Relaxed structures from a DFT study of the aqueous half-reaction [Cu(C4H4O6)(H2O)3] + e⁻ ⇌ [Cu(C4H4O6)(H2O)2]⁻ + H2O; ligand, in any protonation state: L-tartrate

They can include metastable forms and fragments. Learned potentials proposed many of the starting structures.

A dissolved species (4 C, 1 Cu, 6 H and 7 O atoms, charge -1, singlet), relaxed in B3LYP-D4 in a continuum of water:
18
pbc="F F F"
Cu -2.48 0.759 -0.218
O 2.496 -2.322 0.018
C 2.48 -1.133 -0.402
O 3.012 -0.699 -1.452
C 1.738 -0.114 0.5
O 1.209 -0.773 1.641
C 0.596 0.581 -0.251
O -0.411 -0.361 -0.598
C 0.041 1.794 0.532
O -1.229 1.919 0.64
O 0.854 2.616 0.986
H 2.47 0.651 0.803
H 0.995 0.993 -1.19
O -4 -0.141 -1.019
H 1.508 -1.701 1.54
H -0.49 -0.993 0.139
H -4.861 0.034 -0.603
H -3.926 -1.11 -1.068

A dissolved species (4 C, 1 Cu, 6 H and 7 O atoms, charge -1, singlet), relaxed in B3LYP-D4 in a continuum of water:
18
pbc="F F F"
Cu -0.494 -1.373 1.409
O -1.429 0.252 1.948
C -1.4 1.246 1.143
O -1.675 2.416 1.461
C -0.942 0.97 -0.301
O -1.366 -0.343 -0.653
C 0.592 1.116 -0.38
O 1.223 0.171 0.472
C 1.114 0.941 -1.83
O 0.682 1.733 -2.7
O 1.939 0.002 -1.998
H -1.4 1.723 -0.958
H 0.846 2.141 -0.059
O 0.25 -3.177 1.212
H -1.124 -0.537 -1.572
H 1.799 -0.344 -0.134
H 0.203 -3.741 2.002
H 1.183 -3.195 0.937

A dissolved species (4 C, 1 Cu, 6 H and 7 O atoms, charge -1, singlet), relaxed in B3LYP-D4 in a continuum of water:
18
pbc="F F F"
Cu -0.815 2.054 -0.01
O -0.485 -0.278 -1.715
C -0.766 -0.968 -0.682
O -1.908 -1.285 -0.292
C 0.436 -1.439 0.164
O 0.009 -2.27 1.217
C 1.302 -0.251 0.693
O 1.675 0.608 -0.368
C 0.635 0.499 1.874
O -0.111 1.522 1.642
O 0.86 0.083 3.021
H 1.094 -2.009 -0.515
H 2.217 -0.694 1.114
O -1.629 2.154 -1.766
H -1.36 1.251 -2.082
H -0.967 -2.231 1.2
H 1.049 0.458 -1.114
H -1.235 2.794 -2.381

A dissolved species (4 C, 1 Cu, 6 H and 7 O atoms, charge -1, singlet), relaxed in B3LYP-D4 in a continuum of water:
18
pbc="F F F"
Cu -1.714 0.986 -0.734
O 2.621 -1.93 1.141
C 1.567 -1.844 0.47
O 1.235 -2.552 -0.519
C 0.54 -0.759 0.883
O -0.622 -0.887 0.069
C 1.146 0.651 0.754
O 1.573 0.922 -0.572
C 0.161 1.711 1.29
O -0.781 2.106 0.511
O 0.315 2.13 2.45
H 0.27 -0.924 1.939
H 2.042 0.689 1.384
O -2.95 0.244 -2.055
H -2.664 -0.595 -2.455
H -0.382 -1.593 -0.574
H 0.826 0.823 -1.184
H -3.182 0.823 -2.799

A dissolved species (4 C, 1 Cu, 8 H and 8 O atoms, charge -1, singlet), relaxed in B3LYP-D4 in a continuum of water:
21
pbc="F F F"
Cu 0.587 -1.697 -0.816
O 2.422 0.589 1.237
C 1.464 1.412 1.125
O 1.576 2.655 1.046
C 0.022 0.845 1.131
O -0.018 -0.568 1.297
C -0.73 1.201 -0.151
O -0.015 0.655 -1.254
C -2.206 0.734 -0.095
O -2.915 1.228 0.808
O -2.602 -0.081 -0.983
H -0.499 1.341 1.967
H -0.758 2.301 -0.222
O 2.457 -1.593 -0.211
O -1.155 -2.178 -1.597
H 0.706 -0.824 1.891
H -0.622 0.589 -2.008
H 3.114 -1.487 -0.917
H 2.505 -0.761 0.353
H -1.575 -2.963 -1.212
H -1.759 -1.4 -1.388

A dissolved species (4 C, 1 Cu, 10 H and 9 O atoms, charge -1, singlet), relaxed in B3LYP-D4 in a continuum of water:
24
pbc="F F F"
Cu 0.339 -0.921 -1.532
O 1.585 -1.429 2.806
C 0.45 -0.887 2.912
O -0.238 -0.777 3.953
C -0.136 -0.318 1.598
O 0.786 -0.568 0.541
C -0.433 1.187 1.71
O 0.732 1.912 2.061
C -1.013 1.707 0.38
O -0.293 2.517 -0.266
O -2.134 1.264 0.018
H -1.084 -0.843 1.399
H -1.201 1.316 2.489
O -1.796 -0.981 -1.458
O 0.83 1.078 -2.317
O 1.516 -2.387 -2.437
H 1.011 -3.139 -2.786
H 0.428 1.708 -1.672
H -2.194 -0.879 -2.336
H 0.951 2.44 1.269
H 0.382 1.258 -3.158
H 2.026 -2.057 -3.195
H -2.046 -0.164 -0.959
H 1.529 -1.04 0.978

A dissolved species (4 C, 1 Cu, 8 H and 8 O atoms, charge -1, singlet), relaxed in B3LYP-D4 in a continuum of water:
21
pbc="F F F"
Cu 0.538 -1.772 -0.663
O 2.41 0.556 1.284
C 1.464 1.393 1.174
O 1.596 2.635 1.117
C 0.012 0.855 1.148
O -0.072 -0.556 1.318
C -0.696 1.218 -0.158
O 0.026 0.648 -1.242
C -2.183 0.786 -0.143
O -2.908 1.285 0.744
O -2.567 -0.012 -1.052
H -0.52 1.368 1.966
H -0.696 2.318 -0.236
O 2.413 -1.674 -0.073
O -1.241 -2.274 -1.341
H 0.555 -0.826 2.007
H -0.609 0.476 -1.958
H 3.065 -1.586 -0.785
H 2.461 -0.822 0.466
H -1.788 -1.433 -1.314
H -1.26 -2.585 -2.259

A dissolved species (4 C, 1 Cu, 8 H and 8 O atoms, charge -1, singlet), relaxed in B3LYP-D4 in a continuum of water:
21
pbc="F F F"
Cu -0.809 1.593 0.921
O 1.04 -3.012 1.051
C 0.932 -1.787 1.289
O 0.655 -1.286 2.418
C 1.166 -0.847 0.084
O 1.27 0.507 0.517
C 0.044 -1.023 -0.953
O -1.201 -0.7 -0.349
C 0.296 -0.187 -2.23
O 1.349 -0.412 -2.862
O -0.603 0.649 -2.553
H 2.109 -1.164 -0.386
H 0.051 -2.08 -1.27
O -1.131 2.538 -0.768
O -0.637 0.931 2.759
H -1.47 0.705 3.199
H -1 1.868 -1.501
H -0.118 0.065 2.658
H -1.734 -0.256 -1.032
H 1.813 1.002 -0.115
H -2.025 2.897 -0.879

A dissolved species (4 C, 1 Cu, 8 H and 8 O atoms, charge -1, singlet), relaxed in B3LYP-D4 in a continuum of water:
21
pbc="F F F"
Cu -2.125 0.269 0.294
O -1.412 -0.074 -1.497
C -0.298 -0.641 -1.714
O 0.231 -0.731 -2.848
C 0.473 -1.288 -0.54
O -0.135 -1.076 0.721
C 1.957 -0.816 -0.523
O 2.626 -1.184 -1.706
C 2.029 0.698 -0.203
O 1.454 1.029 0.89
O 2.601 1.479 -0.985
H 0.477 -2.372 -0.742
H 2.446 -1.338 0.316
O -3.442 0.382 1.796
O -1.001 2.249 0.831
H -1.201 2.551 1.729
H -3.89 -0.451 2.017
H 0.327 -0.29 1.108
H 1.99 -1.025 -2.439
H -0.064 1.94 0.868
H -3.044 0.687 2.629

A dissolved species (4 C, 1 Cu, 10 H and 9 O atoms, charge -1, singlet), relaxed in B3LYP-D4 in a continuum of water:
24
pbc="F F F"
Cu 1.435 1.017 1.571
O -0.068 1.548 0.36
C -1.11 0.833 0.271
O -1.707 0.272 1.222
C -1.656 0.591 -1.144
O -2.861 -0.15 -1.092
C -0.579 -0.134 -1.968
O -0.121 -1.289 -1.276
C -1.098 -0.536 -3.369
O -1.54 0.376 -4.107
O -1.013 -1.763 -3.65
H -1.841 1.57 -1.616
H 0.259 0.567 -2.116
O 3.181 1.474 2.528
O 0.08 0.08 3.257
O 1.993 -0.888 0.44
H -2.967 -0.418 -0.159
H -0.225 -2.021 -1.92
H 3.853 0.778 2.439
H 3.076 1.599 3.485
H -0.679 0.091 2.62
H 0.297 -0.857 3.374
H 2.034 -1.651 1.035
H 1.255 -1.091 -0.185

A dissolved species (4 C, 1 Cu, 10 H and 9 O atoms, charge -1, singlet), relaxed in B3LYP-D4 in a continuum of water:
24
pbc="F F F"
Cu 1.447 1.067 1.536
O -0.079 1.552 0.329
C -1.116 0.826 0.275
O -1.69 0.28 1.249
C -1.686 0.547 -1.123
O -2.885 -0.2 -1.032
C -0.619 -0.191 -1.949
O -0.14 -1.326 -1.236
C -1.159 -0.633 -3.329
O -1.619 0.257 -4.084
O -1.072 -1.866 -3.579
H -1.886 1.513 -1.616
H 0.212 0.511 -2.129
O 3.204 1.59 2.445
O 0.13 0.166 3.255
O 2.008 -0.848 0.422
H -2.968 -0.452 -0.093
H -0.254 -2.075 -1.858
H 3.938 0.991 2.23
H 3.16 1.594 3.415
H 0.358 -0.764 3.403
H -0.639 0.149 2.63
H 2.095 -1.606 1.019
H 1.259 -1.081 -0.179

A dissolved species (4 C, 1 Cu, 8 H and 8 O atoms, charge -1, singlet), relaxed in B3LYP-D4 in a continuum of water:
21
pbc="F F F"
Cu 2.216 -0.846 0.67
O -0.77 -1.907 -0.701
C -1.545 -1.058 -0.172
O -2.236 -1.228 0.862
C -1.636 0.313 -0.875
O -0.804 0.345 -2.017
C -1.277 1.473 0.094
O -2.153 1.48 1.207
C 0.201 1.356 0.518
O 0.488 0.46 1.359
O 1.042 2.122 -0.035
H -2.69 0.46 -1.172
H -1.413 2.421 -0.446
O 3.27 0.786 0.324
O 1.335 -2.591 0.744
H -0.363 -0.528 -2.033
H -2.323 0.54 1.439
H 2.523 1.445 0.146
H 3.829 0.772 -0.469
H 1.819 -3.329 0.342
H 0.49 -2.485 0.216

A dissolved species with 12 outer waters (4 C, 1 Cu, 32 H and 20 O atoms, charge -1, singlet), relaxed in B3LYP-D4 in a continuum of water:
57
pbc="F F F"
Cu -0.986 -0.286 1.007
O -0.663 -1.659 -0.451
C 0.362 -1.876 -1.158
O 0.324 -2.201 -2.374
C 1.769 -1.772 -0.531
O 1.765 -1.393 0.828
C 2.698 -0.844 -1.371
O 2.837 -1.322 -2.69
C 2.232 0.625 -1.29
O 2.214 1.107 -0.111
O 1.904 1.239 -2.329
H 2.198 -2.785 -0.596
H 3.69 -0.878 -0.894
O -2.51 -0.76 2.328
O -0.23 1.595 0.966
H -0.164 2.013 1.869
H -3.345 -0.797 1.785
H 1.874 -0.417 0.871
H 1.959 -1.681 -2.956
H 0.68 1.551 0.59
H -2.354 -1.679 2.681
O -0.256 2.649 3.419
H -1.02 2.133 3.79
H 0.511 2.387 3.951
O -4.62 -0.82 0.664
H -5.077 0.035 0.641
H -4.118 -0.872 -0.196
O 0.986 3.826 -2.081
H 1.305 2.902 -2.226
H 1.453 4.077 -1.256
O -1.889 -3.214 3.196
H -0.912 -3.222 3.028
H -1.984 -3.322 4.154
O -3.139 -1.079 -1.583
H -2.265 -1.385 -1.249
H -2.935 -0.212 -2.017
O 2.473 3.845 0.335
H 1.937 4.011 1.126
H 2.417 2.87 0.198
O -2.421 1.258 -2.833
H -1.599 0.907 -3.252
H -2.101 1.923 -2.174
O -1.475 3.11 -1.015
H -0.648 3.44 -1.442
H -1.134 2.585 -0.257
O -0.123 0.137 -3.918
H -0.143 -0.754 -3.512
H 0.63 0.562 -3.452
O 4.678 -3.394 -2.804
H 5.322 -3.147 -3.484
H 4.032 -2.651 -2.792
O -2.441 1.229 4.198
H -2.41 0.822 5.077
H -2.496 0.472 3.562
O 0.771 -3.216 2.621
H 1.089 -2.511 2.011
H 1.35 -3.159 3.396

A dissolved species with 12 outer waters (4 C, 1 Cu, 32 H and 20 O atoms, charge -1, singlet), relaxed in B3LYP-D4 in a continuum of water:
57
pbc="F F F"
Cu 0.24 -1.69 -1.289
O 1.871 0.4 1.077
C 0.921 1.228 1.043
O 1.052 2.463 1.264
C -0.503 0.732 0.724
O -0.626 -0.672 0.699
C -0.961 1.276 -0.635
O -0.078 0.776 -1.628
C -2.448 0.918 -0.874
O -3.259 1.335 -0.017
O -2.758 0.257 -1.914
H -1.159 1.173 1.492
H -0.914 2.377 -0.596
O 2.03 -1.705 -0.469
O -1.373 -2.022 -2.356
H -0.285 -1.076 1.543
H -0.419 0.984 -2.528
H 2.746 -1.461 -1.119
H 1.976 -0.926 0.161
H -1.875 -1.17 -2.284
H -1.989 -2.699 -1.968
O -5.595 0.072 0.611
H -6.334 0.68 0.46
H -4.784 0.585 0.363
O -4.903 -1.46 -1.628
H -5.318 -1.076 -0.823
H -4.179 -0.816 -1.814
O 3.794 -0.754 -2.243
H 3.419 0.167 -2.199
H 4.704 -0.677 -1.919
O -1.306 1.213 -4.075
H -1.06 0.515 -4.702
H -2.024 0.822 -3.531
O 0.284 -1.951 2.883
H 0.856 -1.399 3.466
H 0.894 -2.595 2.455
O 1.836 -0.366 4.559
H 2.245 -0.866 5.281
H 2.591 0.034 4.061
O -1.023 4.239 1.51
H -0.29 3.582 1.418
H -0.649 4.951 2.047
O -3.269 -3.599 -1.25
H -3.956 -2.886 -1.347
H -3.581 -4.33 -1.804
O 1.928 -3.691 1.438
H 2.089 -3.056 0.703
H 2.798 -3.845 1.835
O 3.754 0.819 2.952
H 4.51 0.245 2.759
H 3.148 0.718 2.173
O 2.561 1.655 -2.086
H 2.891 2.195 -1.331
H 1.647 1.396 -1.838
O 3.4 3.211 0.097
H 4.135 2.782 0.56
H 2.6 2.986 0.636
